Relaxed surfaces of CaIrSn2 (Cmcm)

Miller indices refer to the conventional cell with roughly a = 4.5 Å, b = 19.5 Å, c = 4.5 Å. A slab's termination, or an adsorbate's site, needn't be the most stable one. Unless it was free, the lattice is the bulk crystal's, which may come from another functional.

A (110) slab (4 Ca, 4 Ir and 8 Sn atoms), relaxed in RPBE:
16
Lattice="4.5876 0 0 0 10.0978 0 0 0 22.9375" pbc="T T F"
Sn 3.441 5.295 7.935
Ca 1.147 8.039 8.119
Sn 1.147 1.411 8.5
Ir 1.147 4.035 8.477
Sn 3.441 9.952 9.693
Ir 3.441 7.301 9.994
Sn 1.147 5.816 10.411
Ca 3.441 3.213 10.695
Ca 1.147 8.978 12.243
Sn 3.441 6.375 12.527
Ir 1.147 4.89 12.943
Sn 1.147 2.238 13.245
Sn 3.441 0.682 14.438
Ir 3.441 8.156 14.461
Ca 3.441 4.152 14.818
Sn 1.147 6.896 15.002

A (110) slab with C added as an adsorbate (1 C, 8 Ca, 8 Ir and 16 Sn atoms), relaxed in RPBE with the first 16 atoms held:
33
Lattice="9.1751 0 0 0 10.0978 0 0 0 22.9375" pbc="T T F"
Sn 3.441 5.295 6.685
Sn 8.028 5.295 6.685
Ca 1.147 8.039 6.869
Ca 5.734 8.039 6.869
Sn 1.147 1.411 7.25
Sn 5.734 1.411 7.25
Ir 1.147 4.035 7.227
Ir 5.734 4.035 7.227
Sn 3.441 9.952 8.443
Sn 8.028 9.952 8.443
Ir 3.441 7.301 8.744
Ir 8.028 7.301 8.744
Sn 1.147 5.816 9.161
Sn 5.734 5.816 9.161
Ca 3.441 3.213 9.445
Ca 8.028 3.213 9.445
Ca 1.147 8.973 10.765
Ca 5.734 8.97 10.798
Sn 3.397 6.34 11.305
Sn 8.072 6.34 11.305
Ir 1.147 4.789 11.673
Ir 5.734 4.94 11.72
Sn 5.734 2.233 11.825
Sn 1.147 2.174 12.018
Sn 3.511 0.699 13.162
Sn 7.958 0.699 13.162
Ir 2.999 8.191 13.229
Ir 8.47 8.191 13.229
C 1.147 8.37 13.314
Ca 3.522 4.054 13.57
Ca 7.947 4.054 13.57
Sn 5.734 7.07 13.577
Sn 1.147 6.194 14.209

A (110) slab with CH3 added as an adsorbate (1 C, 8 Ca, 3 H, 8 Ir and 16 Sn atoms), relaxed in RPBE with the first 16 atoms held:
36
Lattice="9.1751 0 0 0 10.0978 0 0 0 22.9375" pbc="T T F"
Sn 3.441 5.295 6.685
Sn 8.028 5.295 6.685
Ca 1.147 8.039 6.869
Ca 5.734 8.039 6.869
Sn 1.147 1.411 7.25
Sn 5.734 1.411 7.25
Ir 1.147 4.035 7.227
Ir 5.734 4.035 7.227
Sn 3.441 9.952 8.443
Sn 8.028 9.952 8.443
Ir 3.441 7.301 8.744
Ir 8.028 7.301 8.744
Sn 1.147 5.816 9.161
Sn 5.734 5.816 9.161
Ca 3.441 3.213 9.445
Ca 8.028 3.213 9.445
Ca 1.056 8.924 10.921
Ca 5.825 8.924 10.921
Sn 8.028 6.295 11.251
Sn 3.441 6.444 11.329
Ir 1.178 4.855 11.687
Ir 5.703 4.855 11.687
Sn 1.109 2.189 11.974
Sn 5.773 2.189 11.974
Sn 3.441 0.583 12.898
Sn 8.028 0.609 13.208
Ir 8.028 8.096 13.178
Ca 3.441 4.092 13.529
Ca 8.028 4.105 13.547
Ir 3.441 8.121 13.542
Sn 1.11 6.815 13.702
Sn 5.772 6.815 13.702
C 3.441 8.485 15.652
H 2.548 9.064 15.931
H 4.333 9.064 15.931
H 3.441 7.557 16.241

A (110) slab with CH3 added as an adsorbate (1 C, 8 Ca, 3 H, 8 Ir and 16 Sn atoms), relaxed in RPBE with the first 16 atoms held:
36
Lattice="9.1751 0 0 0 10.0978 0 0 0 22.9375" pbc="T T F"
Sn 3.441 5.295 6.685
Sn 8.028 5.295 6.685
Ca 1.147 8.039 6.869
Ca 5.734 8.039 6.869
Sn 1.147 1.411 7.25
Sn 5.734 1.411 7.25
Ir 1.147 4.035 7.227
Ir 5.734 4.035 7.227
Sn 3.441 9.952 8.443
Sn 8.028 9.952 8.443
Ir 3.441 7.301 8.744
Ir 8.028 7.301 8.744
Sn 1.147 5.816 9.161
Sn 5.734 5.816 9.161
Ca 3.441 3.213 9.445
Ca 8.028 3.213 9.445
Ca 1.129 8.897 10.998
Ca 5.752 8.899 10.999
Sn 3.441 6.301 11.277
Sn 8.029 6.315 11.266
Ir 1.146 4.834 11.678
Ir 5.735 4.836 11.679
Sn 1.101 2.179 11.879
Sn 5.782 2.182 11.884
Sn 3.441 0.629 13.076
Sn 8.029 0.611 13.117
Ir 3.441 8.071 13.229
Ir 8.028 8.086 13.222
Ca 3.438 4.009 13.546
Ca 8.031 4.114 13.542
Sn 1.149 6.808 13.742
Sn 5.732 6.806 13.738
C 3.438 1.618 15.181
H 2.524 2.198 15.4
H 4.347 2.206 15.401
H 3.442 0.768 15.875

A (110) slab with CH3 added as an adsorbate (1 C, 8 Ca, 3 H, 8 Ir and 16 Sn atoms), relaxed in RPBE with the first 16 atoms held:
36
Lattice="9.1751 0 0 0 10.0978 0 0 0 22.9375" pbc="T T F"
Sn 3.441 5.295 6.685
Sn 8.028 5.295 6.685
Ca 1.147 8.039 6.869
Ca 5.734 8.039 6.869
Sn 1.147 1.411 7.25
Sn 5.734 1.411 7.25
Ir 1.147 4.035 7.227
Ir 5.734 4.035 7.227
Sn 3.441 9.952 8.443
Sn 8.028 9.952 8.443
Ir 3.441 7.301 8.744
Ir 8.028 7.301 8.744
Sn 1.147 5.816 9.161
Sn 5.734 5.816 9.161
Ca 3.441 3.213 9.445
Ca 8.028 3.213 9.445
Ca 1.144 8.915 11.005
Ca 5.739 8.915 11.003
Sn 3.441 6.302 11.262
Sn 8.028 6.32 11.267
Ir 1.143 4.837 11.679
Ir 5.738 4.836 11.679
Sn 1.129 2.187 11.948
Sn 5.758 2.187 11.942
Sn 8.029 0.625 13.119
Sn 3.446 0.616 13.177
Ir 3.44 8.052 13.221
Ir 8.028 8.1 13.214
Ca 3.44 4.07 13.54
Ca 8.028 4.119 13.567
Sn 1.139 6.814 13.739
Sn 5.742 6.812 13.737
C 3.471 1.328 15.35
H 3.567 2.411 15.558
H 4.332 0.841 15.827
H 2.544 0.981 15.823

A (110) slab (8 Ca, 8 Ir and 16 Sn atoms), relaxed in RPBE with the first 16 atoms held:
32
Lattice="9.1751 0 0 0 10.0978 0 0 0 22.9375" pbc="T T F"
Sn 3.441 5.295 6.685
Sn 8.028 5.295 6.685
Ca 1.147 8.039 6.869
Ca 5.734 8.039 6.869
Sn 1.147 1.411 7.25
Sn 5.734 1.411 7.25
Ir 1.147 4.035 7.227
Ir 5.734 4.035 7.227
Sn 3.441 9.952 8.443
Sn 8.028 9.952 8.443
Ir 3.441 7.301 8.744
Ir 8.028 7.301 8.744
Sn 1.147 5.816 9.161
Sn 5.734 5.816 9.161
Ca 3.441 3.213 9.445
Ca 8.028 3.213 9.445
Ca 1.153 8.949 10.988
Ca 5.729 8.949 10.988
Sn 3.441 6.34 11.27
Sn 8.028 6.339 11.268
Ir 1.148 4.868 11.689
Ir 5.734 4.868 11.689
Sn 1.15 2.219 12.008
Sn 5.732 2.219 12.008
Sn 3.441 0.659 13.177
Sn 8.028 0.657 13.174
Ir 3.441 8.131 13.197
Ir 8.028 8.128 13.194
Ca 3.441 4.137 13.572
Ca 8.028 4.134 13.566
Sn 1.147 6.878 13.745
Sn 5.734 6.878 13.745
